Relaxed crystal structures

NbBBi (Cmcm), relaxed in r2SCAN:
{"group": "Cmcm", "cell": {"a": 3.294, "b": 21.469, "c": 3.124}, "sites": [["Nb", "4c", 0, 0.439, 0.25], ["Bi", "4c", 0, 0.1634, 0.25], ["B", "4c", 0, 0.0188, 0.25]]}

NbTlB (Cmcm), relaxed in r2SCAN:
{"group": "Cmcm", "cell": {"a": 3.229, "b": 20.501, "c": 3.053}, "sites": [["Nb", "4c", 0, 0.436, 0.25], ["Tl", "4c", 0, 0.1769, 0.25], ["B", "4c", 0, 0.0202, 0.25]]}

Ti3CdB5 (P-3m1), relaxed in r2SCAN:
{"group": "P-3m1", "cell": {"a": 3.032, "c": 23.389}, "sites": [["Ti", "2c", 0, 0, 0.0685], ["Ti", "2c", 0, 0, 0.2067], ["Ti", "2c", 0, 0, 0.3413], ["B", "2d", "1/3", "2/3", 0], ["B", "2d", "1/3", "2/3", 0.1376], ["B", "2d", "1/3", "2/3", 0.8623], ["B", "2d", "1/3", "2/3", 0.2756], ["B", "2d", "1/3", "2/3", 0.7239], ["Cd", "2d", "1/3", "2/3", 0.4448]]}

Hf3HgB5 (P-3m1), relaxed in r2SCAN:
{"group": "P-3m1", "cell": {"a": 3.155, "c": 24.546}, "sites": [["Hf", "2c", 0, 0, 0.0704], ["Hf", "2c", 0, 0, 0.2122], ["Hf", "2c", 0, 0, 0.3509], ["B", "2d", "1/3", "2/3", 0], ["B", "2d", "1/3", "2/3", 0.1413], ["B", "2d", "1/3", "2/3", 0.8587], ["B", "2d", "1/3", "2/3", 0.2827], ["B", "2d", "1/3", "2/3", 0.7168], ["Hg", "2d", "1/3", "2/3", 0.4492]]}

Hf3Hg2B5 (P-3m1), relaxed in r2SCAN:
{"group": "P-3m1", "cell": {"a": 3.163, "c": 29.597}, "sites": [["Hf", "2c", 0, 0, 0.0583], ["Hf", "2c", 0, 0, 0.1758], ["Hf", "2c", 0, 0, 0.2907], ["B", "2d", "1/3", "2/3", 0], ["B", "2d", "1/3", "2/3", 0.1171], ["B", "2d", "1/3", "2/3", 0.8829], ["B", "2d", "1/3", "2/3", 0.2343], ["B", "2d", "1/3", "2/3", 0.7655], ["Hg", "2d", "1/3", "2/3", 0.3724], ["Hg", "2d", "1/3", "2/3", 0.5433]]}

Mo4InB4 (Pmmn), relaxed in r2SCAN:
{"group": "Pmmn", "origin": 2, "cell": {"a": 3.133, "b": 3.065, "c": 22.35}, "sites": [["Mo", "2b", 0.25, 0.75, 0.0408], ["Mo", "2a", 0.25, 0.25, 0.1511], ["Mo", "2a", 0.25, 0.25, 0.7699], ["Mo", "2b", 0.25, 0.75, 0.6604], ["B", "2b", 0.25, 0.75, 0.9277], ["B", "2a", 0.25, 0.25, 0.8821], ["B", "2a", 0.25, 0.25, 0.2643], ["B", "2b", 0.25, 0.75, 0.3083], ["In", "2b", 0.25, 0.75, 0.4351]]}

Mo4InB4 (Immm), relaxed in r2SCAN:
{"group": "Immm", "cell": {"a": 3.072, "b": 3.138, "c": 44.321}, "sites": [["Mo", "4i", 0, 0, 0.0788], ["Mo", "4i", 0, 0, 0.2705], ["Mo", "4j", 0.5, 0, 0.1341], ["Mo", "4j", 0.5, 0, 0.3261], ["In", "4i", 0, 0, 0.4679], ["B", "4i", 0, 0, 0.2136], ["B", "4i", 0, 0, 0.4052], ["B", "4j", 0.5, 0, 0.1907], ["B", "4j", 0.5, 0, 0.3831]]}

V9Hg2B16 (P-3m1), relaxed in r2SCAN:
{"group": "P-3m1", "cell": {"a": 2.996, "c": 31.151}, "sites": [["V", "1a", 0, 0, 0], ["V", "2c", 0, 0, 0.0965], ["V", "2c", 0, 0, 0.1929], ["V", "2c", 0, 0, 0.2897], ["V", "2c", 0, 0, 0.3822], ["B", "2d", "1/3", "2/3", 0.0483], ["B", "2d", "1/3", "2/3", 0.9517], ["B", "2d", "1/3", "2/3", 0.1448], ["B", "2d", "1/3", "2/3", 0.8551], ["B", "2d", "1/3", "2/3", 0.2417], ["B", "2d", "1/3", "2/3", 0.7583], ["B", "2d", "1/3", "2/3", 0.3391], ["B", "2d", "1/3", "2/3", 0.6609], ["Hg", "2d", "1/3", "2/3", 0.4557]]}

V9Hg2B16 (R-3m), no spin, relaxed in r2SCAN:
{"group": "R-3m", "cell": {"a": 2.997, "c": 93.197}, "sites": [["V", "3a", 0, 0, 0], ["V", "6c", 0, 0, 0.0323], ["V", "6c", 0, 0, 0.0645], ["V", "6c", 0, 0, 0.0968], ["V", "6c", 0, 0, 0.1277], ["Hg", "6c", 0, 0, 0.181], ["B", "6c", 0, 0, 0.22], ["B", "6c", 0, 0, 0.2525], ["B", "6c", 0, 0, 0.2849], ["B", "6c", 0, 0, 0.3172], ["B", "6c", 0, 0, 0.3495], ["B", "6c", 0, 0, 0.3817], ["B", "6c", 0, 0, 0.4141], ["B", "6c", 0, 0, 0.4467]]}

V9Hg2B16 (R-3m), relaxed in r2SCAN:
{"group": "R-3m", "cell": {"a": 2.997, "c": 93.183}, "sites": [["V", "3a", 0, 0, 0], ["V", "6c", 0, 0, 0.0323], ["V", "6c", 0, 0, 0.0645], ["V", "6c", 0, 0, 0.0968], ["V", "6c", 0, 0, 0.1278], ["Hg", "6c", 0, 0, 0.181], ["B", "6c", 0, 0, 0.22], ["B", "6c", 0, 0, 0.2525], ["B", "6c", 0, 0, 0.2849], ["B", "6c", 0, 0, 0.3172], ["B", "6c", 0, 0, 0.3495], ["B", "6c", 0, 0, 0.3818], ["B", "6c", 0, 0, 0.4141], ["B", "6c", 0, 0, 0.4467]]}

Mo4TlB4 (Immm), relaxed in r2SCAN:
{"group": "Immm", "cell": {"a": 3.077, "b": 3.141, "c": 45.146}, "sites": [["Mo", "4i", 0, 0, 0.0822], ["Mo", "4i", 0, 0, 0.2702], ["Mo", "4j", 0.5, 0, 0.1363], ["Mo", "4j", 0.5, 0, 0.3247], ["Tl", "4i", 0, 0, 0.4671], ["B", "4i", 0, 0, 0.2143], ["B", "4i", 0, 0, 0.4021], ["B", "4j", 0.5, 0, 0.1917], ["B", "4j", 0.5, 0, 0.3806]]}

V9Hg2B16 (Immm), relaxed in r2SCAN:
{"group": "Immm", "cell": {"a": 3.013, "b": 2.974, "c": 54.116}, "sites": [["V", "2a", 0, 0, 0], ["V", "4j", 0.5, 0, 0.452], ["V", "4i", 0, 0, 0.0956], ["V", "4j", 0.5, 0, 0.3567], ["V", "4i", 0, 0, 0.1888], ["B", "4i", 0, 0, 0.4841], ["B", "4j", 0.5, 0, 0.0319], ["B", "4j", 0.5, 0, 0.0637], ["B", "4i", 0, 0, 0.4203], ["B", "4i", 0, 0, 0.3884], ["B", "4j", 0.5, 0, 0.1276], ["B", "4j", 0.5, 0, 0.1598], ["B", "4i", 0, 0, 0.3239], ["Hg", "4i", 0, 0, 0.2728]]}

V9Hg2B16 (P-6m2), relaxed in r2SCAN:
{"group": "P-6m2", "cell": {"a": 2.994, "c": 31.44}, "sites": [["V", "1a", 0, 0, 0], ["V", "2g", 0, 0, 0.0957], ["V", "2g", 0, 0, 0.1912], ["V", "2g", 0, 0, 0.2871], ["V", "2g", 0, 0, 0.3788], ["B", "2h", "1/3", "2/3", 0.0478], ["B", "2i", "2/3", "1/3", 0.0478], ["B", "2h", "1/3", "2/3", 0.1435], ["B", "2i", "2/3", "1/3", 0.1436], ["B", "2h", "1/3", "2/3", 0.2396], ["B", "2i", "2/3", "1/3", 0.2395], ["B", "2h", "1/3", "2/3", 0.3362], ["B", "2i", "2/3", "1/3", 0.3362], ["Hg", "2h", "1/3", "2/3", 0.4522]]}
